Relaxed structures from a DFT study of an adlayer of CO on Mo(110)

They can include metastable forms and reference structures, such as a clean host or a free molecule. Learned potentials proposed many of the starting structures, and made any amorphous part.

A slab (C16Mo64O16), relaxed in rev-vdW-DF2 with the first 32 atoms held:
96
Lattice="10.9074 0 0 -3.6358 10.2836 0 0 0 22.5" pbc="T T F"
Mo 0 0 6
Mo 2.727 0 6
Mo 5.454 0 6
Mo 8.181 0 6
Mo -0.909 2.571 6
Mo 1.818 2.571 6
Mo 4.545 2.571 6
Mo 7.272 2.571 6
Mo -1.818 5.142 6
Mo 0.909 5.142 6
Mo 3.636 5.142 6
Mo 6.363 5.142 6
Mo -2.727 7.713 6
Mo 0 7.713 6
Mo 2.727 7.713 6
Mo 5.454 7.713 6
Mo 0.909 1.285 8.226
Mo 3.636 1.285 8.226
Mo 6.363 1.285 8.226
Mo 9.089 1.285 8.226
Mo 0 3.856 8.226
Mo 2.727 3.856 8.226
Mo 5.454 3.856 8.226
Mo 8.181 3.856 8.226
Mo -0.909 6.427 8.226
Mo 1.818 6.427 8.226
Mo 4.545 6.427 8.226
Mo 7.272 6.427 8.226
Mo -1.818 8.998 8.226
Mo 0.909 8.998 8.226
Mo 3.636 8.998 8.226
Mo 6.363 8.998 8.226
Mo 2.727 0.001 10.44
Mo 1.818 2.572 10.44
Mo 0.909 5.143 10.44
Mo 0 7.714 10.44
Mo 0 0.007 10.451
Mo 8.181 0 10.453
Mo -0.909 2.578 10.451
Mo 4.545 2.566 10.452
Mo 7.272 2.571 10.453
Mo -1.818 5.149 10.45
Mo 3.637 5.136 10.452
Mo 6.363 5.142 10.453
Mo -2.727 7.72 10.451
Mo 2.728 7.707 10.452
Mo 5.454 7.713 10.453
Mo 1.819 10.278 10.452
Mo 0.885 1.245 12.684
Mo 3.649 1.319 12.683
Mo 6.383 1.3 12.693
Mo 9.062 1.263 12.69
Mo -0.024 3.816 12.684
Mo 8.153 3.834 12.69
Mo 2.74 3.89 12.683
Mo 5.474 3.871 12.693
Mo -0.933 6.387 12.684
Mo 4.566 6.442 12.693
Mo 7.244 6.404 12.69
Mo 1.831 6.461 12.683
Mo -1.842 8.958 12.684
Mo 0.922 9.032 12.683
Mo 3.657 9.013 12.693
Mo 6.335 8.975 12.69
C 1.223 0.325 14.487
C 3.241 2.224 14.479
C 0.314 2.895 14.487
C 2.332 4.795 14.479
C -0.596 5.466 14.487
C 1.423 7.366 14.479
C -1.505 8.037 14.487
C 0.514 9.937 14.479
C 6.08 1.785 14.648
C 5.171 4.356 14.648
C 4.262 6.927 14.648
C 3.354 9.498 14.648
C 9.279 0.786 14.66
C 8.37 3.356 14.66
C 7.46 5.927 14.66
C 6.551 8.498 14.66
O 1.278 0.191 15.64
O 3.166 2.355 15.632
O 0.369 2.762 15.64
O 2.257 4.926 15.632
O -0.54 5.333 15.64
O 1.348 7.496 15.632
O -1.449 7.904 15.64
O 0.439 10.067 15.632
O 9.334 0.693 15.808
O 6.004 1.874 15.796
O 8.424 3.264 15.808
O 5.094 4.445 15.796
O 7.515 5.835 15.808
O 4.185 7.015 15.796
O 6.606 8.406 15.808
O 3.277 9.586 15.796

A slab (C16Mo64O16), relaxed in rev-vdW-DF2 with the first 32 atoms held:
96
Lattice="10.9074 0 0 -3.6358 10.2836 0 0 0 22.5" pbc="T T F"
Mo 0 0 6
Mo 2.727 0 6
Mo 5.454 0 6
Mo 8.181 0 6
Mo -0.909 2.571 6
Mo 1.818 2.571 6
Mo 4.545 2.571 6
Mo 7.272 2.571 6
Mo -1.818 5.142 6
Mo 0.909 5.142 6
Mo 3.636 5.142 6
Mo 6.363 5.142 6
Mo -2.727 7.713 6
Mo 0 7.713 6
Mo 2.727 7.713 6
Mo 5.454 7.713 6
Mo 0.909 1.285 8.226
Mo 3.636 1.285 8.226
Mo 6.363 1.285 8.226
Mo 9.089 1.285 8.226
Mo 0 3.856 8.226
Mo 2.727 3.856 8.226
Mo 5.454 3.856 8.226
Mo 8.181 3.856 8.226
Mo -0.909 6.427 8.226
Mo 1.818 6.427 8.226
Mo 4.545 6.427 8.226
Mo 7.272 6.427 8.226
Mo -1.818 8.998 8.226
Mo 0.909 8.998 8.226
Mo 3.636 8.998 8.226
Mo 6.363 8.998 8.226
Mo -0.908 2.568 10.447
Mo 1.819 2.568 10.447
Mo 4.546 2.568 10.447
Mo 7.273 2.568 10.447
Mo -1.817 5.139 10.447
Mo 0.91 5.139 10.447
Mo 3.637 5.139 10.447
Mo 6.364 5.139 10.447
Mo -2.726 7.71 10.447
Mo 0.001 7.71 10.447
Mo 2.728 7.71 10.447
Mo 5.455 7.71 10.447
Mo -3.635 10.281 10.447
Mo -0.908 10.281 10.447
Mo 1.819 10.281 10.447
Mo 4.546 10.281 10.447
Mo 0.902 1.286 12.684
Mo 3.628 1.286 12.684
Mo 6.355 1.286 12.684
Mo 9.082 1.286 12.684
Mo -0.007 3.857 12.684
Mo 2.72 3.857 12.684
Mo 5.447 3.857 12.684
Mo 8.173 3.857 12.684
Mo -0.916 6.428 12.684
Mo 1.811 6.428 12.684
Mo 4.537 6.428 12.684
Mo 7.264 6.428 12.684
Mo -1.825 8.999 12.684
Mo 0.902 8.999 12.684
Mo 3.628 8.999 12.684
Mo 6.355 8.999 12.684
C 2.817 1.85 14.463
C 5.544 1.85 14.463
C 8.271 1.85 14.463
C 0.09 1.85 14.463
C -0.818 4.421 14.463
C 1.909 4.42 14.463
C 4.636 4.42 14.463
C 7.362 4.421 14.463
C -1.728 6.992 14.462
C 0.999 6.992 14.463
C 3.726 6.992 14.463
C 6.453 6.991 14.463
C -2.637 9.563 14.462
C 0.09 9.562 14.463
C 2.817 9.563 14.463
C 5.544 9.563 14.462
O -0.062 1.956 15.61
O 2.665 1.955 15.61
O 5.392 1.955 15.61
O 8.118 1.955 15.61
O -0.971 4.527 15.61
O 1.756 4.526 15.61
O 4.483 4.526 15.61
O 7.21 4.526 15.61
O -1.88 7.098 15.61
O 0.847 7.097 15.61
O 3.574 7.097 15.61
O 6.301 7.097 15.61
O -2.789 9.669 15.61
O -0.062 9.668 15.61
O 2.665 9.668 15.61
O 5.391 9.668 15.61

A slab (C16Mo64O16), relaxed in rev-vdW-DF2 with the first 32 atoms held:
96
Lattice="10.9074 0 0 -3.6358 10.2836 0 0 0 22.5" pbc="T T F"
Mo 0 0 6
Mo 2.727 0 6
Mo 5.454 0 6
Mo 8.181 0 6
Mo -0.909 2.571 6
Mo 1.818 2.571 6
Mo 4.545 2.571 6
Mo 7.272 2.571 6
Mo -1.818 5.142 6
Mo 0.909 5.142 6
Mo 3.636 5.142 6
Mo 6.363 5.142 6
Mo -2.727 7.713 6
Mo 0 7.713 6
Mo 2.727 7.713 6
Mo 5.454 7.713 6
Mo 0.909 1.285 8.226
Mo 3.636 1.285 8.226
Mo 6.363 1.285 8.226
Mo 9.089 1.285 8.226
Mo 0 3.856 8.226
Mo 2.727 3.856 8.226
Mo 5.454 3.856 8.226
Mo 8.181 3.856 8.226
Mo -0.909 6.427 8.226
Mo 1.818 6.427 8.226
Mo 4.545 6.427 8.226
Mo 7.272 6.427 8.226
Mo -1.818 8.998 8.226
Mo 0.909 8.998 8.226
Mo 3.636 8.998 8.226
Mo 6.363 8.998 8.226
Mo -0.906 2.569 10.447
Mo 1.821 2.568 10.447
Mo 4.548 2.569 10.448
Mo 7.275 2.568 10.448
Mo -1.816 5.139 10.448
Mo 0.911 5.139 10.448
Mo 3.638 5.139 10.448
Mo 6.365 5.139 10.448
Mo -2.725 7.71 10.448
Mo 0.002 7.71 10.447
Mo 2.729 7.71 10.448
Mo 5.456 7.71 10.448
Mo -3.633 10.281 10.447
Mo -0.906 10.281 10.447
Mo 1.82 10.281 10.447
Mo 4.548 10.281 10.447
Mo 0.905 1.287 12.685
Mo 3.632 1.287 12.685
Mo 6.359 1.287 12.685
Mo 9.085 1.287 12.685
Mo -0.003 3.857 12.684
Mo 2.723 3.857 12.685
Mo 5.45 3.857 12.685
Mo 8.177 3.857 12.685
Mo -0.914 6.428 12.684
Mo 1.814 6.428 12.684
Mo 4.54 6.428 12.684
Mo 7.267 6.428 12.684
Mo -1.822 9 12.684
Mo 0.905 8.999 12.685
Mo 3.632 9 12.684
Mo 6.359 9 12.684
C 0.098 1.853 14.466
C 2.826 1.851 14.467
C 5.552 1.853 14.466
C 8.279 1.851 14.467
C -0.807 4.423 14.466
C 1.92 4.422 14.466
C 4.646 4.423 14.466
C 7.373 4.421 14.466
C -1.716 6.993 14.466
C 1.012 6.992 14.467
C 3.738 6.993 14.466
C 6.465 6.992 14.467
C -2.628 9.565 14.465
C 0.099 9.563 14.466
C 2.826 9.565 14.465
C 5.553 9.563 14.466
O -0.053 1.959 15.614
O 2.674 1.957 15.615
O 5.401 1.958 15.613
O 8.128 1.957 15.615
O -0.959 4.528 15.613
O 1.768 4.527 15.614
O 4.495 4.528 15.613
O 7.222 4.527 15.614
O -1.867 7.1 15.613
O 0.86 7.099 15.614
O 3.587 7.1 15.614
O 6.313 7.098 15.614
O -2.781 9.671 15.612
O -0.054 9.67 15.613
O 2.673 9.671 15.612
O 5.4 9.67 15.613

A slab (C16Mo64O16), relaxed in rev-vdW-DF2 with the first 32 atoms held:
96
Lattice="10.9074 0 0 -3.6358 10.2836 0 0 0 22.5" pbc="T T F"
Mo 0 0 6
Mo 2.727 0 6
Mo 5.454 0 6
Mo 8.181 0 6
Mo -0.909 2.571 6
Mo 1.818 2.571 6
Mo 4.545 2.571 6
Mo 7.272 2.571 6
Mo -1.818 5.142 6
Mo 0.909 5.142 6
Mo 3.636 5.142 6
Mo 6.363 5.142 6
Mo -2.727 7.713 6
Mo 0 7.713 6
Mo 2.727 7.713 6
Mo 5.454 7.713 6
Mo 0.909 1.285 8.226
Mo 3.636 1.285 8.226
Mo 6.363 1.285 8.226
Mo 9.089 1.285 8.226
Mo 0 3.856 8.226
Mo 2.727 3.856 8.226
Mo 5.454 3.856 8.226
Mo 8.181 3.856 8.226
Mo -0.909 6.427 8.226
Mo 1.818 6.427 8.226
Mo 4.545 6.427 8.226
Mo 7.272 6.427 8.226
Mo -1.818 8.998 8.226
Mo 0.909 8.998 8.226
Mo 3.636 8.998 8.226
Mo 6.363 8.998 8.226
Mo -0.905 2.569 10.448
Mo 1.822 2.569 10.448
Mo 4.549 2.568 10.448
Mo 7.275 2.568 10.447
Mo -1.814 5.14 10.448
Mo 0.913 5.14 10.448
Mo 3.64 5.139 10.448
Mo 6.366 5.139 10.447
Mo -2.723 7.711 10.448
Mo 0.004 7.711 10.448
Mo 2.731 7.71 10.448
Mo 5.457 7.71 10.447
Mo -3.632 10.282 10.448
Mo -0.905 10.281 10.448
Mo 1.822 10.281 10.448
Mo 4.548 10.281 10.447
Mo 0.908 1.287 12.685
Mo 3.635 1.287 12.684
Mo 6.362 1.286 12.684
Mo 9.089 1.287 12.684
Mo -0.001 3.858 12.685
Mo 2.726 3.858 12.684
Mo 5.452 3.858 12.684
Mo 8.18 3.858 12.684
Mo -0.91 6.428 12.685
Mo 1.817 6.428 12.684
Mo 4.544 6.429 12.684
Mo 7.271 6.429 12.684
Mo -1.819 8.999 12.684
Mo 0.908 8.999 12.685
Mo 3.635 8.999 12.684
Mo 6.362 8.999 12.684
C 0.108 1.853 14.467
C 2.836 1.851 14.468
C 5.561 1.852 14.466
C 8.287 1.857 14.465
C -0.8 4.424 14.468
C 1.926 4.422 14.467
C 4.651 4.423 14.466
C 7.378 4.428 14.465
C -1.71 6.995 14.467
C 1.018 6.992 14.468
C 3.743 6.994 14.466
C 6.469 6.999 14.465
C -2.618 9.566 14.467
C 0.109 9.564 14.468
C 2.833 9.565 14.466
C 5.56 9.569 14.465
O -0.042 1.96 15.615
O 2.685 1.957 15.615
O 5.411 1.958 15.614
O 8.137 1.963 15.612
O -0.952 4.531 15.615
O 1.776 4.528 15.615
O 4.502 4.529 15.614
O 7.228 4.534 15.612
O -1.86 7.102 15.615
O 0.867 7.098 15.615
O 3.593 7.101 15.614
O 6.319 7.105 15.612
O -2.769 9.672 15.615
O -0.042 9.67 15.615
O 2.684 9.671 15.614
O 5.41 9.676 15.612

A slab (C17Mo64O17), relaxed in rev-vdW-DF2 with the first 32 atoms held:
98
Lattice="10.9074 0 0 -3.6358 10.2836 0 0 0 22.5" pbc="T T F"
Mo 0 0 6
Mo 2.727 0 6
Mo 5.454 0 6
Mo 8.181 0 6
Mo -0.909 2.571 6
Mo 1.818 2.571 6
Mo 4.545 2.571 6
Mo 7.272 2.571 6
Mo -1.818 5.142 6
Mo 0.909 5.142 6
Mo 3.636 5.142 6
Mo 6.363 5.142 6
Mo -2.727 7.713 6
Mo 0 7.713 6
Mo 2.727 7.713 6
Mo 5.454 7.713 6
Mo 0.909 1.285 8.226
Mo 3.636 1.285 8.226
Mo 6.363 1.285 8.226
Mo 9.089 1.285 8.226
Mo 0 3.856 8.226
Mo 2.727 3.856 8.226
Mo 5.454 3.856 8.226
Mo 8.181 3.856 8.226
Mo -0.909 6.427 8.226
Mo 1.818 6.427 8.226
Mo 4.545 6.427 8.226
Mo 7.272 6.427 8.226
Mo -1.818 8.998 8.226
Mo 0.909 8.998 8.226
Mo 3.636 8.998 8.226
Mo 6.363 8.998 8.226
Mo 7.271 2.556 10.443
Mo 3.643 5.149 10.437
Mo 6.359 5.129 10.44
Mo -2.724 7.719 10.417
Mo 2.728 7.707 10.436
Mo 1.814 10.271 10.426
Mo 0.007 0.009 10.459
Mo 2.719 0.006 10.465
Mo -0.908 2.573 10.456
Mo 1.818 2.586 10.453
Mo 4.545 2.569 10.464
Mo 9.08 5.14 10.459
Mo 0.905 5.153 10.463
Mo -0.007 7.716 10.469
Mo 5.463 7.711 10.469
Mo 4.547 10.277 10.453
Mo 0.883 1.285 12.712
Mo 3.671 1.288 12.679
Mo 6.399 1.332 12.691
Mo 9.124 1.31 12.677
Mo 2.718 3.829 12.69
Mo -0.037 3.855 12.691
Mo 5.462 3.893 12.677
Mo 8.206 3.886 12.696
Mo -0.917 6.439 12.695
Mo 1.81 6.389 12.691
Mo 7.283 6.432 12.726
Mo 4.563 6.481 12.692
Mo -1.785 9.043 12.735
Mo 0.926 8.98 12.678
Mo 3.666 9.05 12.692
Mo 6.394 9.032 12.667
C -2.458 7.346 14.296
C 6.635 2.394 14.429
C 2.77 2.701 14.428
C 4.554 0.828 14.456
C 2.26 5.456 14.472
C 6.42 6.202 14.549
C 4.141 7.31 14.509
C 1.517 8.265 14.487
C 3.59 9.97 14.512
C 4.813 4.234 14.568
C -0.241 6.149 14.582
C -0.909 9.244 14.561
C 0.906 0.762 14.679
C 9.217 1.571 14.707
C 0.223 3.486 14.678
C 8.467 4.373 14.663
C 6.27 9.11 14.716
O -2.431 7.412 15.475
O 4.741 0.743 15.598
O 6.695 2.538 15.586
O 2.75 2.552 15.586
O 2.335 5.319 15.624
O 1.629 8.14 15.634
O 4.669 4.272 15.711
O -0.14 6.149 15.732
O 6.326 6.156 15.701
O 4.065 7.428 15.661
O -0.741 9.274 15.704
O 3.589 10.122 15.662
O 0.892 0.664 15.827
O 0.288 3.434 15.826
O 8.546 4.539 15.799
O 9.214 1.646 15.853
O 6.24 9.074 15.862

A slab (C17Mo64O17), relaxed in rev-vdW-DF2 with the first 32 atoms held:
98
Lattice="10.9074 0 0 -3.6358 10.2836 0 0 0 22.5" pbc="T T F"
Mo 0 0 6
Mo 2.727 0 6
Mo 5.454 0 6
Mo 8.181 0 6
Mo -0.909 2.571 6
Mo 1.818 2.571 6
Mo 4.545 2.571 6
Mo 7.272 2.571 6
Mo -1.818 5.142 6
Mo 0.909 5.142 6
Mo 3.636 5.142 6
Mo 6.363 5.142 6
Mo -2.727 7.713 6
Mo 0 7.713 6
Mo 2.727 7.713 6
Mo 5.454 7.713 6
Mo 0.909 1.285 8.226
Mo 3.636 1.285 8.226
Mo 6.363 1.285 8.226
Mo 9.089 1.285 8.226
Mo 0 3.856 8.226
Mo 2.727 3.856 8.226
Mo 5.454 3.856 8.226
Mo 8.181 3.856 8.226
Mo -0.909 6.427 8.226
Mo 1.818 6.427 8.226
Mo 4.545 6.427 8.226
Mo 7.272 6.427 8.226
Mo -1.818 8.998 8.226
Mo 0.909 8.998 8.226
Mo 3.636 8.998 8.226
Mo 6.363 8.998 8.226
Mo 0.005 0.016 10.422
Mo 4.539 2.558 10.431
Mo 0.916 5.155 10.433
Mo 5.45 7.698 10.422
Mo 2.704 0.012 10.452
Mo 8.191 0.001 10.464
Mo -0.911 2.584 10.453
Mo 1.805 2.572 10.469
Mo 7.267 2.567 10.46
Mo -1.812 5.146 10.459
Mo 3.65 5.141 10.469
Mo 6.366 5.129 10.452
Mo 0.008 7.731 10.466
Mo 2.751 7.701 10.452
Mo 8.172 7.712 10.463
Mo 1.811 10.265 10.465
Mo 0.91 8.998 12.615
Mo 0.915 1.297 12.711
Mo 3.623 1.259 12.693
Mo 6.396 1.319 12.699
Mo 9.093 1.29 12.676
Mo -0.03 3.829 12.723
Mo 2.73 3.858 12.693
Mo 5.486 3.887 12.723
Mo 8.182 3.857 12.679
Mo -0.939 6.395 12.699
Mo 4.544 6.42 12.709
Mo 7.271 6.425 12.675
Mo 1.836 6.456 12.694
Mo -1.826 8.983 12.683
Mo 3.647 9.015 12.685
Mo 6.365 8.998 12.716
C 3.649 3.071 14.388
C 1.832 4.648 14.394
C 5.34 8.469 14.426
C 7.419 9.528 14.417
C 4.12 0.37 14.451
C 1.363 7.35 14.457
C -1.207 8.447 14.528
C 3.053 9.552 14.538
C 1.675 1.275 14.596
C 6.27 1.961 14.62
C -0.194 3.03 14.587
C 5.679 4.682 14.584
C -0.786 5.752 14.616
C 3.808 6.441 14.603
C 8.904 1.045 14.706
C 8.197 3.854 14.732
C 7.489 6.665 14.703
O 3.776 2.982 15.546
O 4.206 0.166 15.59
O 1.708 4.735 15.552
O 1.282 7.553 15.596
O 5.269 8.378 15.588
O 7.49 9.618 15.579
O 1.843 1.294 15.737
O -0.231 2.89 15.736
O 5.72 4.823 15.733
O 3.644 6.418 15.744
O -1.092 8.388 15.677
O 2.943 9.613 15.687
O 8.84 0.92 15.845
O 6.232 2.071 15.768
O -0.744 5.644 15.765
O 7.559 6.792 15.842
O 8.198 3.856 15.879

A slab (C17Mo64O17), relaxed in rev-vdW-DF2 with the first 32 atoms held:
98
Lattice="10.9074 0 0 -3.6358 10.2836 0 0 0 22.5" pbc="T T F"
Mo 0 0 6
Mo 2.727 0 6
Mo 5.454 0 6
Mo 8.181 0 6
Mo -0.909 2.571 6
Mo 1.818 2.571 6
Mo 4.545 2.571 6
Mo 7.272 2.571 6
Mo -1.818 5.142 6
Mo 0.909 5.142 6
Mo 3.636 5.142 6
Mo 6.363 5.142 6
Mo -2.727 7.713 6
Mo 0 7.713 6
Mo 2.727 7.713 6
Mo 5.454 7.713 6
Mo 0.909 1.285 8.226
Mo 3.636 1.285 8.226
Mo 6.363 1.285 8.226
Mo 9.089 1.285 8.226
Mo 0 3.856 8.226
Mo 2.727 3.856 8.226
Mo 5.454 3.856 8.226
Mo 8.181 3.856 8.226
Mo -0.909 6.427 8.226
Mo 1.818 6.427 8.226
Mo 4.545 6.427 8.226
Mo 7.272 6.427 8.226
Mo -1.818 8.998 8.226
Mo 0.909 8.998 8.226
Mo 3.636 8.998 8.226
Mo 6.363 8.998 8.226
Mo 2.732 0.014 10.438
Mo 1.82 2.587 10.444
Mo 3.642 5.155 10.427
Mo 2.728 7.718 10.437
Mo 8.18 7.708 10.416
Mo 1.813 10.277 10.436
Mo 0.011 0.003 10.46
Mo -0.909 2.57 10.456
Mo 4.546 2.574 10.465
Mo 7.273 2.555 10.451
Mo 0.908 5.149 10.454
Mo 6.371 5.137 10.463
Mo 9.084 5.134 10.459
Mo -0.008 7.715 10.469
Mo 5.463 7.711 10.47
Mo 4.551 10.273 10.463
Mo 0.887 1.26 12.697
Mo 3.634 1.254 12.677
Mo 6.377 1.316 12.689
Mo 9.131 1.292 12.69
Mo -0.031 3.837 12.678
Mo 2.696 3.814 12.691
Mo 5.426 3.859 12.677
Mo 8.21 3.863 12.712
Mo -0.935 6.399 12.668
Mo 1.792 6.379 12.692
Mo 7.245 6.389 12.735
Mo 4.535 6.45 12.68
Mo 0.897 8.95 12.689
Mo -1.821 8.998 12.725
Mo 3.65 9.04 12.692
Mo 6.378 8.991 12.697
C 7.952 8.053 14.294
C 6.356 2.46 14.42
C 2.49 2.746 14.431
C 4.557 4.319 14.46
C 1.9 5.468 14.514
C 3.969 7.176 14.492
C 1.348 8.14 14.508
C -0.944 9.234 14.542
C 3.236 9.987 14.474
C 4.317 0.913 14.556
C 6.387 6.176 14.566
C 5.735 9.281 14.597
C 0.655 0.768 14.665
C 8.905 1.664 14.682
C -0.082 3.57 14.709
C 8.231 4.391 14.678
C -0.761 6.318 14.713
O 7.926 7.992 15.474
O 2.435 2.6 15.588
O 6.381 2.608 15.579
O 4.374 4.401 15.603
O 3.862 7.302 15.64
O 3.169 10.127 15.627
O 4.466 0.872 15.699
O 1.908 5.317 15.665
O 6.223 6.141 15.71
O 1.43 8.025 15.659
O -0.844 9.281 15.694
O 5.641 9.281 15.746
O 0.584 0.603 15.802
O 8.846 1.721 15.829
O 8.254 4.495 15.826
O -0.071 3.499 15.855
O -0.72 6.358 15.859

A slab (C17Mo64O17), relaxed in rev-vdW-DF2 with the first 32 atoms held:
98
Lattice="10.9074 0 0 -3.6358 10.2836 0 0 0 22.5" pbc="T T F"
Mo 0 0 6
Mo 2.727 0 6
Mo 5.454 0 6
Mo 8.181 0 6
Mo -0.909 2.571 6
Mo 1.818 2.571 6
Mo 4.545 2.571 6
Mo 7.272 2.571 6
Mo -1.818 5.142 6
Mo 0.909 5.142 6
Mo 3.636 5.142 6
Mo 6.363 5.142 6
Mo -2.727 7.713 6
Mo 0 7.713 6
Mo 2.727 7.713 6
Mo 5.454 7.713 6
Mo 0.909 1.285 8.226
Mo 3.636 1.285 8.226
Mo 6.363 1.285 8.226
Mo 9.089 1.285 8.226
Mo 0 3.856 8.226
Mo 2.727 3.856 8.226
Mo 5.454 3.856 8.226
Mo 8.181 3.856 8.226
Mo -0.909 6.427 8.226
Mo 1.818 6.427 8.226
Mo 4.545 6.427 8.226
Mo 7.272 6.427 8.226
Mo -1.818 8.998 8.226
Mo 0.909 8.998 8.226
Mo 3.636 8.998 8.226
Mo 6.363 8.998 8.226
Mo 2.73 0.013 10.439
Mo 1.818 2.587 10.444
Mo 3.64 5.154 10.428
Mo 2.727 7.717 10.437
Mo 8.179 7.708 10.416
Mo 1.811 10.276 10.436
Mo 0.01 0.003 10.46
Mo 4.545 2.573 10.465
Mo 7.271 2.554 10.451
Mo 9.997 2.569 10.456
Mo 0.906 5.149 10.454
Mo 6.369 5.136 10.462
Mo 9.082 5.134 10.459
Mo -0.009 7.714 10.469
Mo 5.462 7.711 10.471
Mo 4.549 10.272 10.464
Mo 0.884 1.258 12.699
Mo 3.632 1.253 12.676
Mo 6.375 1.315 12.69
Mo 9.127 1.29 12.69
Mo -0.035 3.835 12.678
Mo 2.694 3.813 12.69
Mo 5.424 3.858 12.677
Mo 8.207 3.862 12.712
Mo -0.939 6.399 12.669
Mo 1.789 6.377 12.692
Mo 4.533 6.449 12.679
Mo 7.243 6.389 12.736
Mo 0.895 8.948 12.689
Mo -1.823 8.998 12.725
Mo 3.648 9.038 12.692
Mo 6.376 8.989 12.697
C 7.959 8.019 14.289
C 6.359 2.453 14.423
C 2.494 2.728 14.423
C 4.554 4.308 14.462
C 1.903 5.457 14.51
C 3.969 7.168 14.495
C 1.349 8.135 14.505
C -0.946 9.225 14.543
C 3.242 9.977 14.478
C 4.322 0.9 14.55
C 6.387 6.158 14.566
C 5.742 9.266 14.603
C 0.656 0.75 14.663
C 8.908 1.65 14.685
C -0.075 3.552 14.706
C 8.239 4.379 14.682
C -0.749 6.302 14.712
O 7.935 7.966 15.47
O 2.439 2.583 15.581
O 6.383 2.602 15.581
O 4.37 4.387 15.605
O 3.862 7.29 15.643
O 3.176 10.118 15.63
O 4.471 0.857 15.694
O 1.911 5.304 15.66
O 6.223 6.121 15.71
O 1.431 8.018 15.656
O -0.845 9.27 15.694
O 0.587 0.585 15.8
O 8.849 1.706 15.832
O 8.264 4.483 15.829
O 5.648 9.262 15.752
O -0.062 3.478 15.852
O -0.707 6.339 15.857

A slab (C20Mo64O20), relaxed in rev-vdW-DF2 with the first 32 atoms held:
104
Lattice="10.9074 0 0 -3.6358 10.2836 0 0 0 22.5" pbc="T T F"
Mo 0 0 6
Mo 2.727 0 6
Mo 5.454 0 6
Mo 8.181 0 6
Mo -0.909 2.571 6
Mo 1.818 2.571 6
Mo 4.545 2.571 6
Mo 7.272 2.571 6
Mo -1.818 5.142 6
Mo 0.909 5.142 6
Mo 3.636 5.142 6
Mo 6.363 5.142 6
Mo -2.727 7.713 6
Mo 0 7.713 6
Mo 2.727 7.713 6
Mo 5.454 7.713 6
Mo 0.909 1.285 8.226
Mo 3.636 1.285 8.226
Mo 6.363 1.285 8.226
Mo 9.089 1.285 8.226
Mo 0 3.856 8.226
Mo 2.727 3.856 8.226
Mo 5.454 3.856 8.226
Mo 8.181 3.856 8.226
Mo -0.909 6.427 8.226
Mo 1.818 6.427 8.226
Mo 4.545 6.427 8.226
Mo 7.272 6.427 8.226
Mo -1.818 8.998 8.226
Mo 0.909 8.998 8.226
Mo 3.636 8.998 8.226
Mo 6.363 8.998 8.226
Mo 5.455 -0.001 10.435
Mo 8.186 0.008 10.449
Mo 4.546 2.571 10.435
Mo 7.276 2.579 10.448
Mo 3.637 5.142 10.435
Mo 6.368 5.15 10.449
Mo 2.728 7.713 10.435
Mo 5.459 7.72 10.448
Mo 0.002 0.002 10.464
Mo -0.907 2.574 10.463
Mo 1.817 2.566 10.454
Mo -1.815 5.145 10.463
Mo 0.908 5.137 10.455
Mo -2.725 7.716 10.464
Mo -0.002 7.708 10.455
Mo -0.909 10.279 10.454
Mo 9.078 1.222 12.713
Mo 3.655 1.303 12.692
Mo 6.355 1.274 12.683
Mo 0.927 1.356 12.714
Mo 5.447 3.845 12.683
Mo 8.169 3.793 12.713
Mo 0.018 3.926 12.715
Mo 2.747 3.873 12.693
Mo 1.837 6.444 12.69
Mo 4.537 6.416 12.684
Mo 7.26 6.364 12.713
Mo -0.891 6.498 12.716
Mo 6.35 8.934 12.713
Mo 0.929 9.015 12.691
Mo 3.628 8.987 12.682
Mo -1.799 9.07 12.717
C 7.327 0.879 14.434
C 5.038 1.305 14.401
C 6.418 3.45 14.435
C 4.128 3.876 14.401
C 5.509 6.021 14.435
C 3.22 6.446 14.4
C 4.599 8.592 14.434
C 2.31 9.017 14.4
C 9.685 0.395 14.473
C 2.744 1.733 14.456
C 0.374 2.222 14.478
C 8.775 2.967 14.472
C 1.834 4.303 14.456
C -0.535 4.793 14.479
C 7.866 5.539 14.473
C 0.925 6.873 14.454
C -1.443 7.364 14.48
C 6.957 8.11 14.473
C 0.015 9.445 14.455
C -2.352 9.935 14.481
O 9.772 0.271 15.621
O 7.393 0.798 15.591
O 5.035 1.308 15.565
O 2.67 1.82 15.61
O 0.293 2.348 15.626
O 8.862 2.842 15.62
O 6.484 3.37 15.591
O 4.126 3.88 15.565
O 1.76 4.39 15.61
O -0.616 4.918 15.627
O 7.953 5.414 15.62
O 5.575 5.941 15.592
O 3.216 6.45 15.565
O 0.852 6.96 15.609
O -1.525 7.489 15.627
O 7.044 7.985 15.62
O 4.666 8.512 15.591
O 2.307 9.021 15.564
O -0.057 9.531 15.609
O -2.433 10.061 15.628
